Relaxed surfaces of Pd6B (C2/c)

Miller indices refer to the conventional cell with roughly a = 5.0 Å, b = 8.6 Å, c = 9.4 Å, beta = 100.0°. A slab's termination, or an adsorbate's site, needn't be the most stable one. Unless it was free, the lattice is the bulk crystal's, which may come from another functional.

A (001) slab with OH added as an adsorbate (6 B, 1 H, 1 O and 36 Pd atoms), relaxed in r2SCAN with the first 21 atoms held:
44
Lattice="-7.3864 4.2766 0 -0.0209 -8.5532 0 0 0 21.3117" pbc="T T F"
Pd -0.808 -5.724 5.91
Pd -3.336 -4.258 5.902
Pd -5.798 -2.913 5.904
Pd -0.867 -2.913 5.904
Pd -3.264 -1.447 5.91
Pd -5.791 0.019 5.902
Pd -0.86 0.019 5.902
Pd -3.322 1.364 5.904
Pd -5.719 2.83 5.91
B -2.503 -5.723 7.06
B -4.958 -1.447 7.06
B -0.027 -1.447 7.06
Pd -1.66 -7.18 8.269
Pd -4.171 -5.722 8.272
Pd -6.585 -4.265 8.268
Pd -1.654 -4.265 8.268
Pd -4.115 -2.903 8.269
Pd -6.626 -1.445 8.272
Pd -1.695 -1.445 8.272
Pd -4.109 0.011 8.268
Pd -6.571 1.373 8.269
Pd -4.957 -4.266 10.54
Pd -0.033 -4.262 10.535
Pd -2.493 -2.89 10.541
Pd -4.913 -1.447 10.541
Pd -4.95 1.374 10.535
Pd -7.361 2.837 10.531
Pd -0.035 -7.19 10.561
Pd -2.444 -5.704 10.56
Pd -2.505 0.021 10.561
B -1.624 -1.434 11.749
B -4.128 -5.74 11.751
B -6.588 -1.432 11.75
Pd -0.884 -5.719 12.913
Pd -3.268 -4.315 12.931
Pd -5.801 -2.891 12.934
Pd -0.804 -2.919 12.89
Pd -3.29 -1.404 12.927
Pd -5.732 0.034 12.89
Pd -0.808 0.027 12.92
Pd -3.27 1.367 12.923
Pd -5.81 2.831 12.884
O -4.112 -2.875 14.344
H -4.106 -2.884 15.305

A (001) slab with OH added as an adsorbate (6 B, 1 H, 1 O and 36 Pd atoms), relaxed in r2SCAN with the first 21 atoms held:
44
Lattice="-7.3864 4.2766 0 -0.0209 -8.5532 0 0 0 21.3117" pbc="T T F"
Pd -0.808 -5.724 5.91
Pd -3.336 -4.258 5.902
Pd -5.798 -2.913 5.904
Pd -0.867 -2.913 5.904
Pd -3.264 -1.447 5.91
Pd -5.791 0.019 5.902
Pd -0.86 0.019 5.902
Pd -3.322 1.364 5.904
Pd -5.719 2.83 5.91
B -2.503 -5.723 7.06
B -4.958 -1.447 7.06
B -0.027 -1.447 7.06
Pd -1.66 -7.18 8.269
Pd -4.171 -5.722 8.272
Pd -6.585 -4.265 8.268
Pd -1.654 -4.265 8.268
Pd -4.115 -2.903 8.269
Pd -6.626 -1.445 8.272
Pd -1.695 -1.445 8.272
Pd -4.109 0.011 8.268
Pd -6.571 1.373 8.269
Pd -0.042 -7.188 10.539
Pd -2.469 -5.715 10.537
Pd -0.038 -4.262 10.541
Pd -2.488 -2.896 10.544
Pd -4.91 -1.445 10.537
Pd -2.493 0.027 10.532
Pd -4.953 1.373 10.543
Pd -4.957 -4.256 10.564
Pd -7.367 2.81 10.57
B -6.57 -1.447 11.746
B -1.67 -1.416 11.744
B -4.134 -5.738 11.764
Pd -0.887 -5.728 12.871
Pd -3.334 -4.262 12.937
Pd -5.778 -2.902 12.927
Pd -3.37 -1.422 12.881
Pd -5.762 0.03 12.906
Pd -0.822 0.04 12.907
Pd -3.284 1.359 12.917
Pd -5.81 2.83 12.906
Pd -0.818 -2.852 12.966
O -2.028 -3.622 14.539
H -1.602 -4.322 15.048

A (001) slab (4 B and 24 Pd atoms), relaxed in r2SCAN:
28
Lattice="4.9312 0 0 -2.4552 4.2766 0 0 0 30.6163" pbc="T T F"
Pd 4.069 0.017 7.146
Pd 1.605 1.365 7.151
Pd -0.789 2.83 7.156
B 2.447 2.83 8.308
Pd 0.819 0.009 9.52
Pd 3.29 1.373 9.521
Pd 0.781 2.831 9.525
Pd 2.447 0.019 11.797
Pd -0.014 1.376 11.798
Pd 2.509 2.835 11.794
B 0.835 2.835 12.982
Pd 4.132 0.021 14.168
Pd 1.669 1.385 14.172
Pd -0.851 2.841 14.17
Pd 3.327 1.436 16.447
Pd 0.807 2.892 16.444
Pd -1.656 4.256 16.448
B 1.641 1.442 17.634
Pd -0.033 1.441 18.822
Pd 2.49 2.901 18.818
Pd 0.029 4.257 18.82
Pd 1.695 1.445 21.092
Pd -0.814 2.903 21.096
Pd 1.657 4.268 21.096
B 0.029 1.447 22.308
Pd 3.266 1.447 23.46
Pd 0.871 2.911 23.465
Pd -1.593 4.259 23.47

A (110) slab (6 B and 36 Pd atoms), relaxed in r2SCAN:
42
Lattice="4.9312 0 0 -0.8051 9.4079 0 0 0 26.675" pbc="T T F"
Pd 2.797 6.403 7.277
Pd -0.399 8.805 7.556
Pd 2.048 1.651 7.868
Pd 3.755 4.016 8.214
Pd 0.442 6.257 8.602
B 3.678 7.427 8.757
Pd 2.008 8.628 8.926
Pd 4.575 1.455 9.235
B 2.89 2.631 9.416
Pd 1.202 3.808 9.586
Pd 2.851 6.029 10.056
Pd -0.399 8.39 10.392
Pd 2.046 1.241 10.716
Pd 3.733 3.571 11.063
Pd 0.393 5.834 11.385
Pd 2.071 8.183 11.726
Pd 4.514 1.036 12.055
Pd 1.267 3.377 12.41
Pd 2.925 5.619 12.825
B 1.235 6.793 13.003
Pd -0.441 7.971 13.172
Pd 2.112 0.805 13.503
B 0.436 1.983 13.672
Pd 3.677 3.157 13.849
Pd 0.404 5.399 14.265
Pd 2.088 7.74 14.62
Pd 4.531 0.593 14.949
Pd 1.278 2.942 15.29
Pd 2.87 5.205 15.612
Pd -0.375 7.535 15.959
Pd 2.07 0.385 16.283
Pd 3.751 2.747 16.619
Pd 0.469 4.968 17.089
B 3.713 6.145 17.259
Pd 2.028 7.321 17.44
Pd 4.594 0.148 17.749
B 2.925 1.349 17.917
Pd 1.229 2.518 18.073
Pd 2.847 4.76 18.461
Pd -0.377 7.125 18.807
Pd 1.265 9.379 19.119
Pd 3.805 2.373 19.398

A (101) slab (12 B and 72 Pd atoms), relaxed in r2SCAN:
84
Lattice="8.5351 0 0 0 11.378 0 0 0 24.4668" pbc="T T F"
Pd 2.145 0.703 7.216
Pd 4.975 0.743 7.151
Pd 7.812 0.685 7.2
B 0.701 2.142 7.205
Pd 2.16 3.575 7.196
Pd 7.799 3.582 7.204
Pd 2.123 6.392 7.216
Pd 4.99 6.374 7.2
Pd 7.828 6.432 7.151
B 3.567 7.831 7.205
Pd 2.107 9.264 7.196
Pd 5.003 9.271 7.204
Pd 4.983 3.57 7.271
Pd 7.82 9.259 7.271
B 4.967 0.716 9.171
Pd 3.523 2.177 9.204
Pd 6.435 2.17 9.193
Pd 0.753 4.948 9.192
Pd 6.374 4.95 9.198
Pd 3.566 4.984 9.167
B 7.836 6.405 9.171
Pd 0.745 7.866 9.204
Pd 6.368 7.859 9.193
Pd 3.515 10.637 9.192
Pd 6.429 10.639 9.198
Pd 0.701 10.673 9.167
Pd 0.709 2.136 9.269
Pd 3.559 7.825 9.269
Pd 2.165 0.74 11.22
Pd 7.78 0.749 11.231
Pd 2.114 3.525 11.24
Pd 5.019 3.518 11.226
Pd 7.833 3.567 11.183
B 3.577 4.982 11.228
Pd 2.102 6.429 11.22
Pd 5.022 6.438 11.231
Pd 2.154 9.214 11.24
Pd 7.784 9.207 11.226
Pd 4.969 9.256 11.183
B 0.691 10.671 11.228
Pd 4.969 0.713 11.255
Pd 7.834 6.402 11.255
Pd 0.755 2.095 13.236
Pd 3.566 2.131 13.212
Pd 6.37 2.104 13.247
B 7.844 3.551 13.239
Pd 0.751 5.015 13.241
Pd 6.381 5.008 13.227
Pd 0.701 7.82 13.212
Pd 3.513 7.784 13.236
Pd 6.433 7.793 13.247
B 4.958 9.24 13.239
Pd 3.517 10.704 13.241
Pd 6.422 10.697 13.227
Pd 3.566 4.966 13.284
Pd 0.702 10.655 13.284
Pd 7.826 0.708 15.198
Pd 4.976 6.397 15.198
Pd 2.1 0.674 15.273
Pd 5.012 0.667 15.263
B 3.569 2.129 15.295
Pd 7.834 3.549 15.299
Pd 2.106 3.584 15.269
Pd 5.02 3.585 15.275
Pd 2.167 6.363 15.273
Pd 7.79 6.356 15.263
B 0.699 7.818 15.295
Pd 4.969 9.238 15.299
Pd 2.162 9.273 15.269
Pd 7.782 9.274 15.275
Pd 0.715 4.963 17.195
Pd 3.552 10.652 17.195
B 7.834 0.702 17.261
Pd 3.56 2.101 17.316
Pd 6.39 2.141 17.251
Pd 0.723 2.159 17.267
Pd 3.532 4.951 17.263
Pd 6.428 4.958 17.271
B 4.969 6.391 17.261
Pd 0.707 7.79 17.316
Pd 3.545 7.848 17.267
Pd 6.413 7.83 17.251
Pd 0.736 10.64 17.263
Pd 6.375 10.647 17.271

A (13-3) slab (12 B and 72 Pd atoms), relaxed in r2SCAN:
84
Lattice="8.5532 0 0 2.9022 11.4049 0 0 0 24.4375" pbc="T T F"
Pd 2.878 1.39 7.209
Pd 8.529 1.41 7.2
B 1.441 2.829 7.206
Pd 2.88 4.274 7.217
Pd 5.721 4.281 7.151
Pd 8.565 4.285 7.219
Pd 2.905 7.119 7.211
Pd 8.549 7.132 7.205
B 10.005 8.563 7.224
Pd 5.746 9.934 7.154
Pd 2.906 9.992 7.225
Pd 8.587 10.026 7.209
Pd 5.701 1.431 7.274
Pd 5.728 7.112 7.291
Pd 1.385 0.031 9.192
Pd 4.305 0.03 9.195
Pd 7.119 0.006 9.168
Pd 4.26 2.815 9.194
Pd 7.172 2.817 9.195
B 5.725 4.275 9.168
Pd 4.258 5.727 9.192
Pd 7.195 5.729 9.189
Pd 10.003 5.707 9.158
Pd 4.278 8.52 9.207
Pd 7.205 8.524 9.201
B 5.741 9.98 9.174
Pd 1.44 2.848 9.271
Pd 10.014 8.56 9.276
B 7.116 0.007 11.232
Pd 2.853 1.415 11.171
Pd 5.673 1.468 11.219
Pd 8.581 1.459 11.232
Pd 2.908 4.238 11.214
Pd 8.54 4.247 11.209
Pd 5.728 4.273 11.246
B 1.458 5.693 11.21
Pd 5.737 7.121 11.157
Pd 2.913 7.154 11.221
Pd 8.554 7.156 11.221
Pd 2.928 9.956 11.22
Pd 5.744 9.973 11.246
Pd 8.561 9.957 11.225
B 2.848 1.436 13.228
Pd 1.398 2.891 13.224
Pd 4.32 2.882 13.228
Pd 7.132 2.856 13.191
Pd 4.279 5.67 13.206
Pd 7.187 5.661 13.219
B 5.743 7.122 13.206
Pd 4.281 8.578 13.217
Pd 7.201 8.577 13.212
Pd 10.018 8.561 13.191
Pd 4.296 11.38 13.217
Pd 7.208 11.378 13.216
Pd 7.123 0.008 13.28
Pd 1.454 5.714 13.266
Pd 5.665 1.4 15.248
Pd 8.602 1.402 15.246
Pd 2.867 4.281 15.167
Pd 5.688 4.312 15.243
Pd 8.6 4.314 15.244
Pd 2.922 7.099 15.246
Pd 8.555 7.099 15.243
Pd 2.931 10.014 15.23
Pd 5.748 9.974 15.162
Pd 8.557 10.01 15.237
Pd 2.857 1.422 15.279
B 7.135 2.854 15.269
Pd 5.741 7.123 15.27
B 10.022 8.554 15.264
Pd 7.132 0.017 17.147
Pd 1.401 0.01 17.227
Pd 4.295 2.844 17.219
Pd 1.427 2.855 17.22
B 2.865 4.3 17.232
Pd 4.331 5.719 17.238
Pd 7.159 5.698 17.163
Pd 9.981 5.739 17.229
Pd 4.303 8.542 17.212
Pd 7.175 8.508 17.228
B 5.757 9.971 17.213
Pd 7.213 11.402 17.233
Pd 7.139 2.848 17.286
Pd 10.016 8.599 17.283
